Relaxed structures from a DFT study of the etch step (*N)2(*NH)SiF + PF3(g) → (*N)2SiF2 + *NH(PF2) (PF3 breaking the Si-N back bond (to *NH)) on β-Si3N4(0001) with 6.0 NH2 and 6.0 NH per nm²

They can include metastable forms and reference structures, such as a clean host or a free molecule. Learned potentials proposed many of the starting structures, and made any amorphous part.

A slab (F4H43N68PSi45), relaxed in r2SCAN+rVV10 with the first 60 atoms held:
161
Lattice="13.1581 0 0 -6.5791 11.3953 0 0 0 22.5" pbc="T T F"
H 10.907 0.976 6
H 6.859 1.361 6
H 1.971 1.461 6
H 4.328 4.775 6
H 0.28 5.159 6
H 8.55 5.26 6
H -2.251 8.573 6
H 6.859 8.958 6
H 1.971 9.058 6
H 4.546 1.866 6.36
H -0.657 2.727 6.36
H 9.269 3.005 6.359
H -2.033 5.664 6.36
H 5.922 6.525 6.36
H 2.689 6.803 6.359
H 4.546 9.463 6.36
H -0.657 10.323 6.36
H -3.89 10.602 6.359
N 8.772 0 7.197
Si 10.487 0.212 7.197
Si 7.731 1.379 7.197
Si 1.52 2.207 7.197
N -0.203 2.392 7.197
N 4.609 2.426 7.197
N 8.752 2.779 7.197
N 2.193 3.798 7.197
Si 3.908 4.011 7.197
Si 1.152 5.177 7.197
Si 8.099 6.006 7.197
N -1.97 6.225 7.197
N 6.376 6.191 7.197
N 2.173 6.577 7.197
N -4.386 7.597 7.197
Si -2.672 7.809 7.197
Si 7.731 8.975 7.197
Si 1.52 9.804 7.197
N -0.203 9.989 7.197
N 4.609 10.023 7.197
N -4.406 10.375 7.197
N 4.386 0 8.649
N 10.985 1.02 8.649
N 1.97 1.372 8.649
N 6.783 1.406 8.649
Si 5.059 1.591 8.649
Si -1.152 2.42 8.649
Si 9.251 3.586 8.649
N -2.193 3.799 8.649
N 4.406 4.818 8.649
N 0.203 5.205 8.649
N 8.549 5.171 8.649
Si -1.52 5.389 8.649
Si 5.427 6.218 8.649
Si 2.672 7.384 8.649
N 4.386 7.597 8.649
N -2.173 8.617 8.649
N 1.97 8.969 8.649
N 6.782 9.003 8.649
Si 5.059 9.188 8.649
Si -1.152 10.017 8.649
Si -3.908 11.183 8.649
Si 10.512 0.196 10.106
Si 7.749 1.359 10.084
N 4.629 2.419 10.088
N 8.724 2.786 10.075
N 2.193 3.776 10.137
Si 3.908 3.999 10.093
Si 1.151 5.161 10.113
Si 8.079 6.021 10.095
N -1.924 6.243 10.09
N 6.361 6.201 10.08
N 2.159 6.574 10.074
N -4.378 7.598 10.108
Si -2.662 7.809 10.098
Si 7.741 8.976 10.094
Si 1.511 9.792 10.104
N -0.211 9.983 10.091
N 4.636 10.015 10.091
N -4.401 10.382 10.087
N 2.219 11.378 10.126
Si 1.497 2.194 10.155
N -0.244 2.386 10.184
N 6.82 1.313 11.527
Si 5.124 1.587 11.52
Si 9.152 3.64 11.518
N 10.846 3.878 11.515
N 4.378 4.833 11.522
Si -1.494 5.406 11.545
Si 5.412 6.207 11.531
Si 2.669 7.367 11.525
N -2.201 8.635 11.542
N 6.804 8.996 11.544
Si 5.092 9.145 11.522
Si -3.881 11.138 11.547
N 4.405 0.009 11.641
N 10.994 0.992 11.601
N 2.011 1.349 11.611
Si -1.307 2.502 11.614
N 0.225 5.107 11.587
N 8.472 5.206 11.557
N 4.381 7.585 11.596
N 1.945 8.944 11.553
Si -1.157 10.005 11.551
N 4.794 2.583 12.86
N 8.673 2.72 12.873
N 6.382 6.215 12.927
N -1.937 6.315 12.908
N 2.215 6.426 12.859
N -0.161 9.98 12.942
N 4.556 9.966 12.904
N -4.415 10.306 12.93
Si 10.467 0.117 12.999
Si 7.727 1.322 12.999
Si 3.977 4.068 13.016
Si 8.071 6.02 13.045
Si -2.683 7.84 13.014
Si 7.723 8.943 13.019
Si 1.527 9.752 13.024
Si 1.209 5.056 13.056
N -4.381 7.587 13.149
Si 2.156 1.961 13.207
N 2.271 3.654 13.215
N 2.194 11.349 13.195
N -0.837 2.835 13.286
H 2.89 6.499 13.614
H 6.015 6.852 13.63
H 4.169 9.321 13.589
H 4.876 2.04 13.707
H -0.153 2.203 13.678
H 9.252 2.922 13.695
H -3.759 10.381 13.702
H -0.559 10.57 13.667
H -1.942 5.763 13.756
F 0.975 1.322 14.134
F 3.219 1.206 14.159
N -2.257 8.697 14.449
N 6.729 8.84 14.423
N 2.085 8.897 14.416
N 11.102 0.749 14.519
N 6.793 1.305 14.461
N 4.344 4.905 14.458
N 8.378 5.236 14.534
P 11.21 2.979 14.582
H 8.029 4.294 14.635
N 0.647 5.314 14.648
H 1.768 7.948 14.56
H 6.084 9.583 14.634
H 12.053 0.451 14.711
H 5.279 5.177 14.708
H -1.279 8.81 14.668
H 6.431 2.177 14.818
H -0.024 6.058 14.777
H 9.289 5.301 14.963
F -1.85 4.6 15.063
H 7.213 0.781 15.215
H 0.345 4.52 15.19
H 3.727 4.77 15.244
H 10.521 0.495 15.309
H -2.788 8.435 15.268
H 7.199 8.505 15.252
H 2.069 9.415 15.283
F -0.918 2.634 15.774
